Relaxed crystal structures

ReO2I2 (P4/mmm), relaxed in r2SCAN+rVV10:
{"group": "P4/mmm", "cell": {"a": 3.736, "c": 9.125}, "sites": [["Re", "1a", 0, 0, 0], ["O", "2f", 0, 0.5, 0], ["I", "2g", 0, 0, 0.2964]]}

PaO2I (Cmcm), relaxed in r2SCAN+rVV10:
{"group": "Cmcm", "cell": {"a": 4.172, "b": 22.058, "c": 4.097}, "sites": [["Pa", "4c", 0, 0.0707, 0.25], ["O", "4c", 0, 0.9666, 0.25], ["O", "4c", 0, 0.5712, 0.25], ["I", "4c", 0, 0.8186, 0.25]]}

PaO2I (P-3m1), relaxed in r2SCAN+rVV10:
{"group": "P-3m1", "cell": {"a": 3.884, "c": 12.334}, "sites": [["Pa", "2d", "1/3", "2/3", 0.1262], ["O", "2d", "1/3", "2/3", 0.9425], ["O", "2c", 0, 0, 0.1548], ["I", "2d", "1/3", "2/3", 0.3622]]}

PaO2I (C2/m), relaxed in r2SCAN+rVV10:
{"group": "C2/m", "cell": {"a": 14.851, "b": 3.98, "c": 13.239, "beta": 116.08}, "sites": [["Pa", "4i", 0.959, 0, 0.1226], ["Pa", "4i", 0.6857, 0, 0.1431], ["O", "4i", 0.1021, 0, 0.0725], ["O", "4i", 0.3862, 0, 0.043], ["O", "4i", 0.5634, 0, 0.1785], ["O", "4i", 0.8171, 0, 0.1291], ["I", "4i", 0.0316, 0, 0.3685], ["I", "4i", 0.2883, 0, 0.3429]]}

PaO2I (P-3m1), relaxed in r2SCAN+rVV10:
{"group": "P-3m1", "cell": {"a": 3.893, "c": 11.492}, "sites": [["Pa", "2d", "1/3", "2/3", 0.1346], ["O", "2d", "1/3", "2/3", 0.9446], ["O", "2c", 0, 0, 0.1474], ["I", "2d", "1/3", "2/3", 0.6507]]}

Th2O3I2 (P-3m1), relaxed in r2SCAN+rVV10:
{"group": "P-3m1", "cell": {"a": 4.058, "c": 11.511}, "sites": [["Th", "2d", "1/3", "2/3", 0.117], ["O", "1a", 0, 0, 0], ["O", "2d", "1/3", "2/3", 0.9034], ["I", "2c", 0, 0, 0.3229]]}
